Relaxed structures from a DFT study of an O vacancy in a stack of monoclinic HfO2(010) between W(110) electrodes with 5.6 more O per nm²

They can include metastable forms and reference structures, such as a clean host or a free molecule. Learned potentials proposed many of the starting structures, and made any amorphous part.

A periodic cell (Hf56O124W75), relaxed in r2SCAN:
255
Lattice="10.59 0 0 -1.6816 10.0883 0 -0.566 0.2273 30.3975" pbc="T T T"
W 2.516 0.906 0.04
W 10.464 0.09 0.123
W 2.668 3.526 0.062
W 0.265 5.518 0.084
W 3.064 8.842 0.066
W 6.402 0.479 2.136
W 4.453 7.883 2.143
W 9.106 1.151 2.215
W 3.964 2.494 2.225
W 6.659 3.164 2.161
W 9.36 3.831 2.207
W 1.458 4.504 2.245
W 4.192 5.187 2.191
W 6.893 5.855 2.166
W -1.003 6.538 2.202
W 1.698 7.186 2.245
W 7.159 8.546 2.18
W -0.719 9.222 2.246
W 1.996 9.88 2.197
W 1.22 1.83 2.26
W 2.433 0.807 4.447
W 5.17 1.484 4.39
W 7.872 2.15 4.432
W 2.709 3.498 4.434
W 5.431 4.169 4.412
W 8.14 4.848 4.445
W 2.971 6.189 4.412
W 5.677 6.856 4.418
W 8.387 7.53 4.444
W 3.229 8.887 4.412
W 5.93 9.545 4.424
W 10.32 0.134 4.46
W -0.022 2.833 4.453
W 0.244 5.511 4.489
W 0.501 8.202 4.453
W 3.92 2.475 6.616
W 6.651 3.17 6.646
W 4.19 5.153 6.634
W 2.039 9.885 6.623
W 6.389 0.451 6.674
W 9.109 1.146 6.703
W 1.213 1.814 6.654
W 9.355 3.834 6.737
W 1.461 4.494 6.668
W 6.917 5.842 6.657
W 1.761 7.202 6.677
W 4.443 7.851 6.667
W 7.161 8.543 6.685
W -0.739 9.193 6.711
W -0.995 6.506 6.758
W 2.425 0.769 8.816
W 5.155 1.545 8.811
W 5.332 4.175 8.777
W 2.929 6.067 8.844
W 5.607 6.895 8.775
W 0.634 8.25 8.755
W 5.87 9.59 8.821
W 10.343 0.153 8.885
W 7.768 2.132 8.898
W 2.674 3.375 8.894
W 0.385 5.499 8.948
W 0.004 2.848 8.957
W 8.055 4.8 8.986
W 8.231 7.495 9.01
W 3.186 8.85 9
O -0.459 7.155 10.112
O 4.921 8.311 10.198
O -0.755 4.487 10.3
O 4.715 5.704 10.403
O 8.198 8.951 10.508
O 7.832 0.741 10.591
O -0.254 1.518 10.646
O 7.809 3.371 10.623
O 5.118 0.82 10.73
O 1.83 5.865 10.67
O 7.685 6.215 10.704
O 2.424 0.651 10.84
O 2.065 8.484 10.763
O 3.075 3.328 10.912
Hf 6.541 2.055 11.584
Hf 1.45 2.209 11.63
Hf 5.964 7.136 11.676
Hf 0.722 7.238 11.804
Hf 9.341 0.102 12.017
Hf 3.183 4.971 12.049
Hf 8.428 4.807 12.055
Hf 2.237 10.089 12.144
O 6.039 8.909 12.646
O 1.445 3.947 12.748
O 6.667 3.869 12.711
O 0.643 8.903 12.893
O -0.697 6.234 12.974
O 4.626 6.318 13.004
O 0.129 1.288 13.144
O 5.38 1.278 13.197
O 8.012 1.337 13.153
O 1.976 6.35 13.239
O 7.238 6.275 13.213
O 2.729 1.351 13.271
O 9.374 3.819 13.536
O 3.317 8.877 13.467
O 8.541 8.93 13.491
O 4.053 3.899 13.578
Hf 0.503 4.914 14.243
Hf 5.801 4.915 14.237
Hf 4.991 9.956 14.17
Hf -0.366 10.006 14.27
Hf 8.505 7.224 14.64
Hf 9.34 2.132 14.684
Hf 4.055 2.166 14.708
Hf 3.236 7.229 14.687
O 0.495 3.186 15.334
O 5.803 3.204 15.342
O -0.363 8.24 15.334
O 4.999 8.235 15.283
O 7.929 0.746 15.675
O 2.629 0.76 15.739
O -0.879 5.804 15.734
O 1.776 5.804 15.713
O 7.074 5.8 15.711
O 5.293 0.741 15.784
O -0.025 0.752 15.798
O 4.429 5.818 15.754
O 7.607 8.241 16.141
O 2.311 8.257 16.137
O 3.146 3.207 16.186
O 8.445 3.192 16.157
Hf 6.709 2.13 16.825
Hf 1.408 2.151 16.85
Hf 0.559 7.189 16.82
Hf 5.871 7.184 16.822
Hf 8.438 4.937 17.249
Hf 3.146 4.949 17.263
Hf 2.315 9.99 17.264
Hf 7.603 9.969 17.269
O 1.406 3.895 17.915
O 6.703 3.882 17.91
O 0.571 8.93 17.913
O 5.857 8.93 17.9
O 0.124 1.271 18.304
O 5.422 1.281 18.297
O -0.725 6.318 18.272
O 4.578 6.323 18.279
O 2.772 1.284 18.372
O 8.068 1.272 18.366
O 1.928 6.338 18.358
O 7.224 6.327 18.366
O 9.34 3.881 18.743
O 3.218 8.934 18.749
O 4.052 3.892 18.752
O 8.499 8.926 18.757
Hf 0.49 4.926 19.412
Hf 5.796 4.925 19.415
Hf -0.335 9.971 19.42
Hf 4.96 9.978 19.42
Hf 3.21 7.198 19.845
Hf 4.051 2.15 19.853
Hf 9.345 2.15 19.863
Hf 8.502 7.191 19.859
O 0.491 3.186 20.496
O 5.789 3.195 20.515
O -0.342 8.234 20.5
O 4.963 8.243 20.503
O 2.629 0.739 20.872
O 7.924 0.748 20.894
O 1.78 5.806 20.851
O 4.434 5.811 20.949
O 7.074 5.813 20.878
O -0.024 0.756 20.993
O 5.278 0.759 20.972
O -0.863 5.798 20.95
O 3.119 3.191 21.305
O 8.423 3.196 21.326
O 2.304 8.247 21.331
O 7.615 8.245 21.364
Hf 1.403 2.121 22.013
Hf 6.702 2.136 22.021
Hf 0.574 7.177 21.996
Hf 5.872 7.205 22.011
Hf 3.15 4.932 22.404
Hf 8.444 4.938 22.442
Hf 2.327 9.977 22.448
Hf 7.601 9.976 22.482
O 1.415 3.871 23.057
O 6.714 3.873 23.103
O 0.573 8.91 23.123
O 5.862 8.93 23.134
O 0.121 1.238 23.545
O 2.774 1.279 23.481
O 5.425 1.27 23.512
O -0.719 6.339 23.464
O 1.95 6.331 23.477
O 4.594 6.342 23.469
O 8.058 1.27 23.565
O 7.24 6.332 23.55
O 4.079 3.895 23.851
O 9.343 3.86 23.873
O 3.233 8.92 23.93
O 8.481 8.913 23.997
Hf 0.504 4.926 24.531
Hf 5.815 4.957 24.561
Hf -0.348 9.907 24.588
Hf 4.939 9.949 24.647
Hf 3.979 2.187 24.998
Hf 3.257 7.162 25.023
Hf 9.277 2.158 25.073
Hf 8.519 7.174 25.112
O 0.394 3.216 25.633
O 5.63 3.313 25.746
O 4.944 8.238 25.791
O -0.384 8.264 25.832
O 2.539 0.78 25.948
O 1.856 5.769 25.925
O 7.142 5.77 26.046
O 7.82 0.773 26.103
O -0.799 5.776 26.063
O 4.494 5.804 26.126
O 5.178 0.895 26.277
O 2.948 3.223 26.348
O 8.204 3.26 26.368
O 2.268 8.312 26.389
O -0.195 0.862 26.49
O 7.5 8.263 26.573
Hf 0.767 7.012 27.136
Hf 6.568 2.342 27.241
Hf 5.951 6.992 27.207
Hf 1.224 2.339 27.28
Hf 2.033 10.008 27.433
Hf 3.489 4.714 27.687
Hf 8.839 4.779 27.702
Hf 7.357 9.958 27.662
O -0.523 3.169 28.285
O 2.307 1.045 28.443
O 2.429 6.351 28.396
O 4.797 3.047 28.549
O 1.912 3.791 28.494
O -0.242 5.94 28.484
O 7.49 1.057 28.636
O 7.653 6.344 28.642
O 1.012 8.57 28.605
O 7.294 3.711 28.707
O 5.059 5.778 28.686
O 5.758 8.455 28.688
O -1.815 9.023 29.014
O 3.378 10.251 29.022
W 4.608 1.773 30.349
W -0.528 2.991 30.27
W 4.833 4.393 30.35
W -0.1 8.477 30.329
W 5.441 9.81 30.277
W 7.449 2.354 30.374
W 7.589 5.045 30.372
W 2.39 6.424 30.385
W 5.117 7.117 30.394
W 7.868 7.672 30.359
